Relaxed crystal structures

KNa2BO3 (Pmmn), relaxed in PBE:
{"group": "Pmmn", "origin": 2, "cell": {"a": 5.645, "b": 6.111, "c": 5.642}, "sites": [["K", "2a", 0.25, 0.25, 0.0748], ["Na", "4e", 0.25, 0.5208, 0.6266], ["B", "2b", 0.25, 0.75, 0.2042], ["O", "2b", 0.25, 0.75, 0.9578], ["O", "4f", 0.5378, 0.25, 0.6658]]}

NaMnO4 (I41/a), relaxed in PBE:
{"group": "I4_1/a", "origin": 2, "cell": {"a": 5.164, "c": 12.639}, "sites": [["Mn", "4a", 0, 0.25, 0.125], ["Na", "4b", 0, 0.25, 0.625], ["O", "16f", 0.1114, 0.0177, 0.1973]]}

Na2PbO3 (C2/m), relaxed in PBE:
{"group": "C2/m", "cell": {"a": 5.826, "b": 10.076, "c": 5.931, "beta": 109.43}, "sites": [["Pb", "4g", 0, 0.1671, 0], ["Na", "2b", 0, 0.5, 0], ["Na", "2c", 0, 0, 0.5], ["Na", "4h", 0, 0.6604, 0.5], ["O", "4i", 0.2141, 0, 0.2242], ["O", "8j", 0.2565, 0.3194, 0.2219]]}
